Relaxed point defects in YS2 (P21/c)

Each is one defect in a periodic cell, named by the atoms that it adds and removes. Nearby atoms may have rearranged, and its site needn't be the most stable one. Unless it was free, the lattice is the bulk crystal's, which may come from another functional.

One Y vacancy (S32Y15, charge -3), loosely relaxed in r2SCAN:
47
Lattice="-0.0281 7.8171 -7.8587 0.0281 7.8171 7.8587 7.8962 7.8171 0.001" pbc="T T T"
S 2.927 10.823 -6.984
S 7.804 16.251 -6.967
Y 5.72 14.492 -6.837
Y 2.123 12.424 -4.965
S 4.934 12.631 -4.918
S -0.003 10.343 -4.79
S 7.84 14.294 -4.78
S 7.797 13.009 -3.072
S 7.834 16.956 -3.082
S 2.898 6.844 -2.892
Y 5.693 10.873 -2.93
S 2.908 14.734 -2.911
Y 5.739 14.814 -2.899
S 2.904 10.899 -2.847
Y 2.166 8.923 -1.14
Y 2.232 4.999 -1.018
S 4.968 8.86 -1.01
Y 2.201 12.841 -1.007
S 5.023 12.763 -0.99
S 4.994 16.662 -0.97
S 0.026 3.257 -0.857
S 0.033 7.16 -0.859
S 0.007 11.091 -0.876
Y 2.186 16.734 -0.878
S 7.868 12.346 0.875
S 2.898 14.57 0.943
S 7.894 16.255 0.86
S 7.862 20.189 0.883
S 2.927 6.773 1.005
Y 5.762 10.577 1.039
S 2.927 10.693 1.005
Y 5.683 14.559 1.03
Y 5.726 18.405 1.053
Y 2.195 8.656 2.915
S 4.988 8.722 2.94
Y 2.22 12.711 2.931
S 5.011 12.67 2.93
S 5.013 16.574 2.926
S 0.066 6.478 3.049
S 0.07 10.416 3.054
S 7.89 13.056 4.795
S 7.903 16.968 4.793
S 2.958 10.788 4.913
Y 5.801 10.896 4.93
Y 5.708 14.824 4.91
S 5.066 12.767 6.851
S 7.893 15.038 6.976

One S vacancy (S31Y16, charge +2), loosely relaxed in r2SCAN:
47
Lattice="-0.0281 7.8171 -7.8587 0.0281 7.8171 7.8587 7.8962 7.8171 0.001" pbc="T T T"
S 7.845 16.228 -6.989
S 2.863 10.722 -6.862
Y 2.184 8.661 -4.957
Y 2.141 12.575 -4.945
S 4.95 12.716 -4.91
S 0.035 6.548 -4.779
S 0.026 10.433 -4.77
S 7.882 16.946 -3.086
S 0.004 5.417 -2.981
S 2.955 6.865 -2.974
S 2.894 10.78 -2.962
Y 5.677 10.858 -2.894
S 2.853 14.723 -2.896
Y 5.571 14.805 -2.931
S 0.048 6.804 -1.329
Y 2.24 8.873 -1.093
Y 2.246 4.954 -0.976
S 4.994 8.849 -1.008
S 4.942 12.715 -1.003
Y 2.134 12.791 -1.004
Y 2.178 16.727 -0.984
S 0.018 3.279 -0.852
S 5.082 16.635 -0.909
S 0.01 10.917 -0.699
S 0.003 12.334 0.904
S 7.865 12.375 0.868
Y 5.661 6.767 0.994
S 2.752 6.905 0.963
Y 5.741 10.607 1.025
S 2.903 10.656 0.991
Y 5.646 14.467 0.965
S 2.906 14.584 0.976
Y 5.638 18.542 1.051
Y 2.263 12.573 2.887
S 5.028 12.646 2.917
S 5.06 16.557 2.866
S 0.069 6.509 3.015
Y 2.245 8.731 3.018
S 5.006 8.759 2.953
S 0.037 10.5 3.108
S 7.863 13.142 4.761
S 7.901 16.971 4.803
S 2.966 10.791 4.945
Y 5.74 14.828 4.932
Y 5.778 10.897 4.963
S 5.041 12.769 6.893
S 0.047 7.169 6.988

One interstitial Y atom (S32Y17, charge +3), loosely relaxed in r2SCAN:
49
Lattice="-0.0281 7.8171 -7.8587 0.0281 7.8171 7.8587 7.8962 7.8171 0.001" pbc="T T T"
S 0.044 8.128 -7.094
S 2.972 10.732 -6.893
S 5.029 12.657 -4.962
S 0.038 6.542 -4.817
Y 2.224 8.585 -4.797
Y 2.298 12.75 -4.847
S 0.085 10.467 -4.396
S 0.003 5.224 -3.143
Y 5.69 10.85 -2.996
S 3.009 14.71 -3.024
Y 5.771 14.788 -2.976
S 2.88 6.864 -2.911
S 2.926 10.829 -2.921
S 0.035 8.96 -2.827
S 0.068 3.031 -1.422
Y 2.294 16.607 -1.227
Y 2.108 5.06 -1.07
Y 2.212 8.933 -1.025
S 5.022 8.86 -1
Y 2.233 12.837 -1.012
S 5.044 12.781 -1.023
S 5.015 16.667 -1.016
S 0.022 7.206 -0.938
S 0.017 11.206 -0.898
S 7.889 16.307 0.771
S 2.739 10.768 0.95
Y 5.287 10.836 0.933
S 7.854 20.276 0.855
Y 0.543 2.771 0.994
Y 5.67 6.702 0.967
S 2.919 6.838 0.97
S 2.922 14.618 0.986
Y 5.648 14.656 0.984
Y 5.827 18.45 0.974
S 7.851 12.97 1.235
Y 2.378 8.758 2.841
S 5.127 8.83 2.85
Y 2.185 12.619 2.911
S 4.992 16.598 2.939
S 0.038 10.33 3.011
S 4.989 12.713 2.955
S 0.039 6.865 3.181
S 0.074 8.849 4.542
S 0.062 5.42 4.762
S 2.958 10.772 4.84
Y 5.704 10.852 4.971
Y 5.605 14.75 4.959
S 0.143 7.017 6.769
S 4.965 12.739 6.844

One interstitial S atom (S33Y16, charge +2), loosely relaxed in r2SCAN:
49
Lattice="-0.0281 7.8171 -7.8587 0.0281 7.8171 7.8587 7.8962 7.8171 0.001" pbc="T T T"
S 2.855 10.713 -6.858
S 7.84 16.253 -6.945
Y 2.206 8.664 -4.917
Y 2.068 12.572 -4.884
S 0.005 6.539 -4.828
S 0.019 10.405 -4.758
S 4.869 12.824 -4.825
S 7.861 13.069 -3.089
S 7.872 16.937 -3.058
S 2.921 6.833 -2.975
Y 5.633 14.763 -3.003
S 2.836 10.838 -2.901
Y 5.635 10.843 -2.874
S 2.843 14.753 -2.881
S 0.033 6.645 -1.366
S 4.993 16.846 -1.285
Y 2.137 8.91 -1.087
Y 2.214 4.916 -1.013
S 4.931 8.827 -0.955
S 4.941 12.677 -1.002
Y 2.157 12.85 -0.964
S 0.019 3.18 -0.899
S 7.886 18.916 -0.718
S 6.088 16.511 0.482
S 0.196 8.069 0.722
S 7.887 12.193 0.887
S 0.007 12.457 0.94
S 2.71 6.825 0.99
Y 5.651 6.852 1.007
Y 5.688 10.522 1.038
S 2.875 10.674 1.001
S 3.024 14.649 0.988
Y 5.849 14.046 1.079
Y 5.557 18.92 1.172
S 4.969 8.741 2.939
Y 2.221 12.582 2.91
Y 2.165 8.748 2.977
S 4.969 12.555 3
S 0.023 10.538 3.098
S 7.878 14.298 3.146
S 4.963 16.731 3.154
S 7.899 17.025 4.796
S 7.857 13.09 4.879
S 2.994 10.75 4.965
Y 5.895 11.014 4.954
Y 5.709 14.869 4.97
Y 2.109 8.917 6.871
S 5.001 12.849 6.925
S 7.91 15.012 7.023

One interstitial S atom (S33Y16, charge +4), loosely relaxed in r2SCAN:
49
Lattice="-0.0281 7.8171 -7.8587 0.0281 7.8171 7.8587 7.8962 7.8171 0.001" pbc="T T T"
S 7.834 16.182 -7.115
S 2.543 10.744 -6.812
S 7.551 17.996 -5.068
S 5.134 12.647 -4.926
S 0.071 6.543 -4.783
Y 2.101 8.549 -4.81
Y 2.561 13.036 -4.602
S 0.029 5.257 -3.094
S 2.771 10.789 -2.991
Y 5.549 10.81 -2.966
S 2.944 6.855 -2.921
Y 5.733 14.73 -2.898
S 2.987 14.863 -2.824
S 7.85 16.545 -2.506
S 0.006 2.81 -1.473
Y 2.22 4.976 -1.186
S 5.005 8.775 -1.052
S 5.034 12.767 -0.996
Y 2.171 16.653 -0.993
Y 2.325 8.935 -0.946
Y 2.188 12.846 -0.948
S 7.89 15.208 -0.883
S 0.067 11.108 -0.83
S 4.935 16.731 -0.828
S 7.7 12.476 0.476
Y 5.622 10.588 0.858
S 0.037 12.406 0.864
S 7.875 16.335 0.906
Y 5.737 6.694 0.986
S 2.905 6.794 1.005
S 2.928 10.725 0.99
S 2.887 14.633 1.031
Y 5.897 18.451 1.046
Y 5.609 14.607 1.131
S 0.873 3.767 1.916
Y 2.311 8.804 2.904
Y 2.254 12.59 2.919
S 5.056 12.642 2.948
S 5.141 8.75 2.971
S 4.949 16.628 2.953
S 0.087 10.444 3.055
S 0.075 6.641 3.154
S 0.087 5.188 4.722
S 0.03 9.195 4.8
S 2.995 10.765 4.911
Y 5.741 14.691 4.928
Y 5.753 10.865 5.027
S 0.065 7.095 6.906
S 5.006 12.687 6.931

One interstitial S atom (S33Y16, charge -2), loosely relaxed in r2SCAN:
49
Lattice="-0.0281 7.8171 -7.8587 0.0281 7.8171 7.8587 7.8962 7.8171 0.001" pbc="T T T"
S 3.193 10.834 -6.903
S 0.985 9.225 -6.841
Y 2.284 12.571 -4.945
S 5.074 12.699 -4.908
Y 2.47 8.709 -4.814
S 0.023 6.701 -4.505
S 0.165 10.528 -4.506
S 0.119 9.197 -3.036
Y 5.883 10.805 -2.963
S 2.893 14.594 -2.978
S 0.036 5.273 -2.933
S 2.955 6.844 -2.9
S 3.04 10.785 -2.947
Y 5.665 14.716 -2.919
S 4.924 8.834 -1.063
S 0.017 10.936 -1.126
Y 2.372 16.595 -1.089
Y 2.166 4.964 -0.984
Y 2.166 8.918 -1.011
S 4.959 12.745 -1.036
Y 2.07 12.793 -1.03
S 5.095 16.629 -1.015
S 0.054 7.145 -0.874
S 7.825 11.128 -0.883
S 7.896 20.777 0.8
Y 5.599 6.692 0.869
S 0.01 8.482 0.864
Y 5.491 10.727 0.939
S 7.8 12.356 0.87
Y 6.062 18.569 0.941
S 2.857 6.793 1.012
S 2.776 10.727 0.959
S 3.021 14.534 1.005
Y 5.786 14.508 1
S 7.038 8.709 1.491
Y 2.044 12.615 2.862
S 4.957 12.638 2.937
S 5.194 16.556 2.928
S 0.044 6.424 3.024
Y 1.977 8.681 3.004
S 0.045 10.609 2.954
S 4.774 8.805 3.063
S 7.906 12.896 4.689
S 2.857 10.806 4.931
Y 5.698 10.813 4.898
Y 5.807 14.711 4.932
S 0.05 8.729 5.225
S 0.042 7.086 6.848
S 5.031 12.721 6.771

One interstitial S atom (S33Y16, charge +1, atomic moments summing to 0.7 μB), loosely relaxed in r2SCAN:
49
Lattice="-0.0281 7.8171 -7.8587 0.0281 7.8171 7.8587 7.8962 7.8171 0.001" pbc="T T T"
S 7.814 16.233 -6.943
S 2.884 10.681 -6.841
Y 2.223 8.651 -4.921
Y 2.142 12.549 -4.88
S 0.015 6.563 -4.757
S 0.017 10.391 -4.751
S 4.933 12.75 -4.797
S -0.001 5.311 -3.033
S 2.955 6.849 -2.966
S 7.837 16.964 -3.002
S 2.858 10.792 -2.884
S 2.834 14.706 -2.901
Y 5.625 14.863 -2.865
Y 5.636 10.87 -2.84
S 4.565 17.096 -1.59
S 0.184 6.702 -1.204
Y 2.264 4.919 -1.001
Y 2.139 8.853 -1.033
Y 2.189 12.841 -0.96
S 4.942 8.828 -0.95
S 4.981 12.734 -0.946
S 0.005 3.25 -0.843
S 0.021 11.109 -0.706
S 5.931 16.427 -0.189
S 0.229 8.115 0.85
S 7.883 12.23 0.941
S 2.849 6.741 1.023
Y 5.68 10.542 1.047
S 2.883 10.681 1.007
S 2.993 14.658 0.976
S 7.89 20.244 0.967
Y 5.667 6.755 1.062
Y 5.876 14.249 1.168
Y 5.67 18.637 1.227
Y 2.153 8.695 2.938
S 4.963 8.719 2.914
Y 2.189 12.612 2.891
S 4.958 12.604 2.981
S 0.051 6.471 3.142
S 5.021 16.633 3.063
S 7.895 18.362 3.117
S 7.858 17.004 4.8
S 2.873 10.795 4.871
Y 5.885 11.076 4.912
S 7.887 13.076 4.896
Y 5.739 14.859 5.005
Y 1.966 8.951 6.86
S 5.038 12.799 6.927
S 7.881 14.957 7.043

One interstitial S atom (S33Y16, charge +3, atomic moments summing to 0.7 μB), loosely relaxed in r2SCAN:
49
Lattice="-0.0281 7.8171 -7.8587 0.0281 7.8171 7.8587 7.8962 7.8171 0.001" pbc="T T T"
S 7.84 16.238 -7.063
S 2.903 10.706 -6.919
Y 2.15 8.608 -4.869
S 5.143 12.669 -4.912
S 7.574 18.029 -4.941
S 0.07 6.565 -4.78
Y 2.556 12.977 -4.66
S 0.034 5.273 -3.098
S 2.799 10.787 -2.99
Y 5.584 10.815 -2.967
S 2.937 6.852 -2.922
Y 5.723 14.737 -2.912
S 2.963 14.816 -2.837
S 7.86 16.572 -2.527
S 0.006 2.857 -1.432
Y 2.238 4.915 -1.139
S 5.005 8.787 -1.034
Y 2.317 8.923 -0.964
S 5.001 12.747 -1.02
Y 2.161 12.844 -0.958
Y 2.221 16.687 -0.964
S 0 7.383 -0.889
S 4.982 16.667 -0.91
S 0.043 11.1 -0.826
S 7.581 12.517 0.484
Y 5.618 10.561 0.917
S 0.008 12.385 0.865
S 7.856 16.331 0.901
Y 5.754 6.701 0.979
S 2.897 6.769 0.973
S 2.912 10.717 0.993
S 2.891 14.619 1.023
Y 5.807 18.434 1.022
Y 5.615 14.588 1.103
S 0.727 3.827 1.954
S 5.042 8.696 2.936
Y 2.264 8.754 2.912
Y 2.232 12.6 2.928
S 5.047 12.641 2.951
S 4.983 16.585 2.968
S 0.07 10.444 3.057
S 0.077 6.663 3.186
S 0.089 5.236 4.766
S 0.048 9.208 4.826
S 2.992 10.756 4.891
Y 5.741 14.704 4.946
Y 5.745 10.844 5.01
S 5.034 12.712 6.876
S 0.077 7.155 6.954

One interstitial S atom (S33Y16, charge -1, atomic moments summing to 0.7 μB), loosely relaxed in r2SCAN:
49
Lattice="-0.0281 7.8171 -7.8587 0.0281 7.8171 7.8587 7.8962 7.8171 0.001" pbc="T T T"
S 1.09 9.318 -6.856
S 3.16 10.872 -6.928
Y 2.254 12.578 -4.963
S 5.051 12.66 -4.916
Y 2.373 8.688 -4.753
S 0.013 6.559 -4.698
S 0.03 10.549 -4.489
S 0.008 5.214 -3.02
S 2.952 14.614 -3.004
S 2.92 6.838 -2.889
S 0.037 9.174 -2.93
S 2.988 10.793 -2.934
Y 5.849 10.823 -2.936
Y 5.749 14.757 -2.937
Y 2.215 12.836 -1.051
Y 2.406 16.613 -1.13
Y 2.151 4.98 -0.994
S 4.925 8.835 -1.042
Y 2.174 8.914 -0.99
S 4.992 12.756 -1.034
S 5.099 16.625 -0.981
S 0.052 7.136 -0.886
S 0.003 11.175 -0.917
S 7.822 11.16 -0.88
S 7.893 20.496 0.682
Y 5.596 6.663 0.91
S 0.006 8.457 0.855
S 7.799 12.384 0.881
S 2.872 6.802 1.004
S 2.825 10.706 0.97
Y 5.557 10.699 0.991
S 2.974 14.503 1.008
Y 5.752 14.497 1.002
Y 5.956 18.465 1.036
S 7.153 8.652 1.408
Y 2.099 12.552 2.88
S 5.112 16.546 2.947
S 0.053 6.46 3.039
Y 2.044 8.671 2.964
S 0.04 10.502 2.992
S 4.966 12.648 2.957
S 4.838 8.807 3.053
S 0.03 5.177 4.704
S 2.873 10.803 4.929
Y 5.679 10.831 4.94
Y 5.755 14.726 4.934
S 0.042 8.786 5.157
S 0.05 7.267 6.728
S 5.019 12.746 6.795

Y in place of one S atom (S31Y17, charge +1), loosely relaxed in r2SCAN:
48
Lattice="-0.0281 7.8171 -7.8587 0.0281 7.8171 7.8587 7.8962 7.8171 0.001" pbc="T T T"
S -0.022 8.442 -6.96
S 2.452 10.773 -6.83
S 0.003 6.424 -4.857
Y 2.087 8.659 -4.95
S 4.869 12.794 -4.855
S -0.009 10.473 -4.728
S 7.84 12.939 -3.154
S 3.007 6.874 -3.056
S 0.052 9.045 -3.014
S 2.938 10.783 -3.02
Y 5.758 10.86 -2.954
Y 5.853 14.802 -2.854
S 2.958 14.706 -2.818
Y 2.413 8.862 -1.165
Y 2.041 5.131 -1.058
S 5.123 8.825 -1.057
S 4.928 12.668 -1.053
Y 2.107 12.721 -0.993
S 0.112 7.311 -0.918
S 7.852 11.097 -0.888
Y 2.127 16.68 -0.949
S 0.133 10.731 -0.839
S 0.021 14.776 -0.794
S 5.103 16.71 -0.755
S 7.768 12.49 0.766
S 7.745 19.711 0.938
Y 5.714 6.796 1.025
S 2.896 6.896 0.989
S 2.914 10.592 1.015
Y 5.799 10.556 1.027
Y 5.546 14.254 0.952
S 2.846 14.525 1.023
Y 4.956 18.914 0.991
Y 7.437 16.863 1.051
S 7.855 14.757 2.533
S 5.123 16.735 2.745
Y 1.893 4.904 3.012
S 5.145 8.743 3.012
Y 2.246 12.524 2.973
S 5.055 12.58 2.973
Y 2.469 8.67 3.105
S 0.279 10.287 3.259
Y 5.98 14.794 4.78
S 0.126 9.022 4.935
S 3.028 10.778 5.044
Y 5.889 10.919 5.047
S 0.028 5.154 5.075
S 4.954 12.856 6.852

Y in place of one S atom (S31Y17, charge +3), loosely relaxed in r2SCAN:
48
Lattice="-0.0281 7.8171 -7.8587 0.0281 7.8171 7.8587 7.8962 7.8171 0.001" pbc="T T T"
S 7.863 16.21 -6.983
S 2.503 10.709 -6.861
Y 2.097 8.611 -4.996
Y 2.125 12.592 -4.924
S 4.939 12.727 -4.878
S 0.006 6.449 -4.823
S 0.014 10.409 -4.784
S 2.934 6.858 -3.068
S 0.032 9.152 -3.063
S 7.867 12.942 -3.127
S 2.975 10.757 -3.038
Y 5.795 10.863 -2.956
S 3.033 14.677 -2.801
Y 5.897 14.82 -2.823
Y 2.421 8.825 -1.245
Y 2.027 5.092 -1.042
S 5.089 8.82 -1.042
S 0.009 11.06 -1.02
S 4.969 12.644 -1.015
Y 2.216 12.773 -1.016
Y 2.17 16.671 -0.978
S 7.864 11.055 -0.887
S 5.152 16.734 -0.81
S 0.09 7.271 -0.71
S 7.779 12.353 0.814
Y 7.633 17.08 0.909
Y 4.999 18.87 0.918
S 7.663 19.907 0.86
S 2.873 6.839 1.029
Y 5.706 6.754 1.042
S 2.726 10.504 0.962
Y 5.731 10.553 0.995
Y 5.601 14.297 0.964
S 2.875 14.52 0.994
S 5.282 16.655 2.657
S 0.083 6.556 2.948
Y 2.194 12.492 2.942
S 4.98 12.558 2.907
S 5.15 8.735 2.997
Y 2.509 8.628 3.146
S 0.299 10.229 3.269
S 7.889 13.169 4.699
S 0.097 8.979 4.938
Y 5.752 10.876 4.928
Y 5.742 14.825 4.883
S 2.99 10.766 5.024
S 4.931 12.87 6.791
S 0.059 7.064 7.048

Y in place of one S atom (S31Y17, charge +5), relaxed in r2SCAN:
48
Lattice="-0.0281 7.8171 -7.8587 0.0281 7.8171 7.8587 7.8962 7.8171 0.001" pbc="T T T"
S 3.03 10.854 -6.991
Y 0.912 7.934 -5.076
Y 3.484 9.362 -4.89
S 4.999 12.491 -4.936
Y 2.247 12.7 -4.946
S 0.184 10.478 -4.732
S 7.673 13.652 -4.746
S 2.906 7.138 -3.193
S 0.061 9.201 -2.966
S 3.061 14.714 -2.908
Y 5.803 14.702 -2.852
S 3.038 10.949 -2.831
S 0.045 4.739 -2.732
Y 5.82 10.872 -2.677
Y 2.329 5.122 -1.009
S 5.009 8.828 -0.996
Y 2.272 9.027 -1.017
S 0.153 11.249 -0.988
Y 2.368 12.912 -0.996
S 5.163 16.694 -1.02
Y 2.458 16.779 -0.994
S 0.172 7.236 -0.884
S 0.157 3.382 -0.822
S 5.076 12.789 -0.844
S 7.745 8.62 0.578
S 0.102 12.543 0.69
S 0.115 8.528 0.772
Y 5.915 18.622 0.754
S 0.083 4.615 0.886
Y 5.657 6.714 1.03
S 2.971 6.842 0.991
Y 5.941 14.582 1.003
S 2.925 10.728 1.087
Y 5.715 10.676 1.054
S 3.018 14.928 1.171
Y 2.451 12.6 2.945
S 5.148 12.748 2.93
S 0.18 6.588 3.026
Y 2.411 8.639 2.96
S 5.189 8.714 2.962
S 5.966 16.903 2.955
S 0.125 5.33 4.744
S 2.971 10.775 4.85
Y 5.801 10.884 4.874
Y 5.805 14.756 4.902
S 0.156 8.776 5.231
S 0.113 7.347 6.737
S 5.091 12.84 6.753

S in place of one Y atom (S33Y15, charge +1), relaxed in r2SCAN:
48
Lattice="-0.0281 7.8171 -7.8587 0.0281 7.8171 7.8587 7.8962 7.8171 0.001" pbc="T T T"
S 2.893 10.796 -6.977
S 7.849 16.276 -6.926
Y 2.146 12.447 -4.959
S 2.927 8.187 -4.949
S 4.949 12.649 -4.921
S 0.005 6.507 -4.778
S -0.011 10.312 -4.801
S 3.016 7.003 -3.221
S 7.851 13.045 -3.061
S 7.821 16.97 -3.076
S 2.91 10.881 -2.861
S 2.874 14.732 -2.899
Y 5.719 14.855 -2.9
Y 5.684 10.998 -2.816
Y 2.095 12.806 -1.126
S 4.934 8.839 -0.999
Y 2.119 9.018 -1.049
S 4.953 16.67 -0.979
Y 2.114 4.946 -0.914
S 0.07 7.159 -0.875
S 7.842 11.071 -0.855
S 4.906 12.839 -0.905
S 7.859 18.909 -0.912
S 7.889 16.278 0.846
S 7.839 12.309 0.886
Y 5.667 18.549 0.881
S 7.859 20.225 0.856
Y 5.722 6.74 1.038
S 2.892 6.769 0.982
S 2.864 10.703 0.982
Y 5.904 14.428 1.013
Y 5.707 10.558 1.075
S 3.042 14.77 1.219
Y 2.132 8.601 2.908
S 4.932 8.725 2.947
Y 2.063 12.448 2.916
S 4.948 12.657 2.918
S 5.013 16.582 2.911
S 7.795 18.159 3.042
S 0.053 6.474 3.062
S 7.895 12.972 4.766
S 7.8 16.949 4.821
S 2.863 10.802 4.908
Y 5.735 10.869 4.871
Y 5.898 14.79 5.029
S 4.955 12.861 6.763
Y 2.156 8.998 6.85
S 0.059 7.225 7.018

S in place of one Y atom (S33Y15, charge +3), loosely relaxed in r2SCAN:
48
Lattice="-0.0281 7.8171 -7.8587 0.0281 7.8171 7.8587 7.8962 7.8171 0.001" pbc="T T T"
S 2.892 10.787 -6.962
S 7.849 16.126 -6.91
S 2.941 8.212 -4.967
Y 2.231 12.504 -4.963
S 4.976 12.653 -4.918
S -0.012 6.483 -4.733
S 0.037 10.413 -4.739
S 2.985 7.023 -3.244
S 7.841 12.989 -3.082
S 7.868 17.122 -3.062
S 2.924 10.868 -2.871
S 2.861 14.715 -2.906
Y 5.643 14.796 -2.894
Y 5.672 10.969 -2.808
Y 2.144 12.763 -1.126
S 4.958 8.829 -0.989
Y 2.189 8.994 -1.026
S 4.966 16.66 -0.991
Y 2.111 4.924 -0.904
S 0.072 7.182 -0.944
S 4.918 12.824 -0.904
S 7.86 18.873 -0.921
S 7.835 11.031 -0.799
S 7.895 16.244 0.806
S 7.842 20.274 0.834
S 7.845 12.355 0.904
Y 5.661 18.552 0.891
Y 5.638 6.739 1.022
S 2.874 6.779 0.98
S 2.863 10.715 0.984
Y 5.882 14.444 1.003
Y 5.669 10.601 1.06
S 3.035 14.777 1.215
Y 2.162 8.614 2.912
Y 2.114 12.47 2.915
S 4.952 12.662 2.929
S 5.018 16.581 2.898
S 4.965 8.743 2.96
S 7.807 18.124 3.019
S 0.049 6.462 3.062
S 7.889 12.962 4.753
S 7.795 16.962 4.827
S 2.826 10.793 4.914
Y 5.602 10.873 4.904
Y 5.855 14.785 5.006
S 4.936 12.858 6.76
Y 2.206 8.981 6.856
S 0.067 7.265 7.001

S in place of one Y atom (S33Y15, charge -1), loosely relaxed in r2SCAN:
48
Lattice="-0.0281 7.8171 -7.8587 0.0281 7.8171 7.8587 7.8962 7.8171 0.001" pbc="T T T"
S 2.895 10.807 -6.965
S 7.806 16.268 -6.942
Y 2.144 12.51 -4.972
S 4.956 12.648 -4.945
S -0.001 6.481 -4.798
S -0.002 10.336 -4.83
S 2.832 8.399 -4.125
S 3.079 6.643 -3.082
S 7.845 13.017 -3.09
S 7.838 16.965 -3.116
S 2.888 14.772 -2.954
Y 5.722 10.97 -2.87
Y 5.744 14.826 -2.933
S 2.93 11.115 -2.817
Y 2.154 9.055 -1.218
S 4.924 8.841 -1.044
S 5.02 12.808 -1.012
Y 2.16 12.94 -1.032
S 4.977 16.677 -1.006
Y 2.115 4.965 -0.94
S 0.045 7.225 -0.885
S 7.883 11.052 -0.863
Y 2.19 16.725 -0.908
S 7.88 18.923 -0.908
S 7.837 12.349 0.847
S 2.878 10.655 0.936
S 2.928 14.578 0.919
S 7.803 16.268 0.87
Y 5.667 18.506 0.911
S 7.837 20.185 0.858
Y 5.72 6.711 1.04
S 2.888 6.788 0.983
Y 5.734 10.555 1.024
Y 5.676 14.461 0.964
Y 2.159 12.554 2.798
S 4.988 12.594 2.848
Y 2.142 8.646 2.892
S 4.957 8.73 2.921
S 7.895 14.306 3.029
S 7.805 18.155 3.041
S 4.857 16.579 3.109
S 7.894 12.995 4.749
S 7.833 16.939 4.811
S 2.883 10.801 4.888
Y 5.75 10.875 4.867
Y 5.913 14.782 5.03
S 4.996 12.792 6.806
S 7.905 15.037 7.004

S in place of one Y atom (S33Y15, charge -3), relaxed in r2SCAN:
48
Lattice="-0.0281 7.8171 -7.8587 0.0281 7.8171 7.8587 7.8962 7.8171 0.001" pbc="T T T"
S 3.35 11.188 -7.333
S 7.641 16.155 -6.938
Y 5.624 14.437 -6.801
S 2.341 9.882 -6.127
Y 2.092 12.313 -5.001
S 4.914 12.571 -4.862
S 7.801 14.269 -4.751
S 7.673 18.179 -4.651
S 2.858 6.929 -2.965
S 7.775 13.001 -3.043
S 7.722 16.917 -3.008
Y 5.674 10.84 -2.871
Y 5.69 14.788 -2.85
S 2.875 10.892 -2.796
S 2.896 14.739 -2.838
Y 2.113 5.143 -1.139
Y 2.146 8.925 -1.112
S 4.934 8.861 -0.995
Y 2.197 12.829 -0.994
S 5.033 12.713 -0.941
S 4.977 16.609 -0.874
S 0.079 3.208 -0.791
S 0.004 7.141 -0.845
Y 2.166 16.733 -0.792
S 7.872 18.907 -0.843
S 0.01 8.382 0.889
S 7.898 12.3 0.924
S 7.852 20.231 0.908
S 2.879 6.791 0.995
S 2.896 10.663 1.032
S 2.886 14.492 0.973
Y 5.725 10.537 1.085
Y 5.663 14.515 1.076
Y 5.952 18.301 1.145
Y 2.202 12.684 2.921
Y 2.178 8.615 2.96
S 4.925 8.666 2.979
S 4.992 12.652 2.967
S 5.127 16.519 2.963
S 0.094 6.439 3.084
S 0.089 10.406 3.116
S 7.895 13.067 4.835
S 7.902 16.938 4.849
S 2.912 10.781 4.916
Y 5.708 14.806 4.941
Y 5.699 10.878 5.01
S 5.01 12.862 6.79
S 7.84 15.032 6.981

S in place of one Y atom (S33Y15, charge +2, atomic moments summing to 0.7 μB), loosely relaxed in r2SCAN:
48
Lattice="-0.0281 7.8171 -7.8587 0.0281 7.8171 7.8587 7.8962 7.8171 0.001" pbc="T T T"
S 2.893 10.79 -6.97
S 7.836 16.202 -6.926
S 2.934 8.203 -4.961
Y 2.205 12.49 -4.969
S 4.968 12.65 -4.918
S -0.008 6.491 -4.767
S 0.018 10.372 -4.738
S 2.997 7.015 -3.238
S 7.852 13.033 -3.065
S 7.859 17.007 -3.093
S 2.919 10.877 -2.866
S 2.867 14.724 -2.906
Y 5.674 14.814 -2.899
Y 5.689 10.984 -2.815
Y 2.126 12.79 -1.121
S 4.943 8.829 -0.998
Y 2.151 9.009 -1.031
S 4.962 16.667 -0.994
Y 2.101 4.941 -0.9
S 0.068 7.166 -0.9
S 4.916 12.83 -0.905
S 7.859 18.916 -0.927
S 7.837 11.043 -0.829
S 7.887 16.283 0.827
S 7.846 20.239 0.846
S 7.84 12.316 0.9
Y 5.667 18.543 0.891
Y 5.677 6.735 1.03
S 2.883 6.782 0.982
S 2.862 10.712 0.981
Y 5.905 14.432 1.01
Y 5.681 10.577 1.057
S 3.044 14.773 1.216
Y 2.139 8.613 2.909
Y 2.086 12.458 2.911
S 4.953 12.655 2.93
S 5.017 16.579 2.907
S 4.948 8.74 2.956
S 7.797 18.145 3.042
S 0.055 6.477 3.056
S 7.896 12.975 4.747
S 7.804 16.941 4.828
S 2.839 10.803 4.913
Y 5.652 10.869 4.899
Y 5.877 14.783 5.014
S 4.939 12.859 6.761
Y 2.177 8.99 6.856
S 0.07 7.236 7.017

S in place of one Y atom (S33Y15, charge -2, atomic moments summing to 0.7 μB), relaxed in r2SCAN:
48
Lattice="-0.0281 7.8171 -7.8587 0.0281 7.8171 7.8587 7.8962 7.8171 0.001" pbc="T T T"
S 3.232 11.108 -7.25
S 7.691 16.153 -6.977
Y 5.63 14.455 -6.798
S 2.432 9.758 -5.935
Y 2.119 12.401 -4.928
S 4.926 12.576 -4.883
S 7.812 14.28 -4.756
S 7.765 18.201 -4.702
S 7.777 13.006 -3.052
S 7.771 16.959 -3.049
S 2.857 6.907 -2.95
Y 5.68 10.858 -2.867
S 2.888 14.724 -2.864
Y 5.699 14.798 -2.868
S 2.894 10.907 -2.778
Y 2.075 5.136 -1.124
Y 2.15 8.936 -1.1
S 4.934 8.846 -0.99
Y 2.208 12.824 -0.984
S 5.044 12.726 -0.945
S 4.98 16.632 -0.901
S 7.888 18.919 -0.861
S 0.078 3.191 -0.803
S 7.89 14.981 -0.845
Y 2.178 16.687 -0.798
S 0.021 4.477 0.917
S 7.893 16.228 0.891
S 7.869 20.235 0.903
S 2.875 6.784 1.012
S 2.899 10.668 1.031
S 2.907 14.496 0.965
Y 5.731 10.55 1.063
Y 5.684 14.504 1.051
Y 5.945 18.353 1.092
Y 2.202 12.68 2.924
S 5.068 16.565 2.939
Y 2.178 8.639 2.954
S 4.948 8.695 2.973
S 4.986 12.651 2.963
S 0.044 6.442 3.077
S 0.06 10.406 3.097
S 7.851 13.056 4.825
S 7.864 16.932 4.819
S 2.895 10.774 4.924
Y 5.692 10.876 4.989
Y 5.665 14.788 4.955
S 4.972 12.771 6.861
S 7.83 15.005 6.961
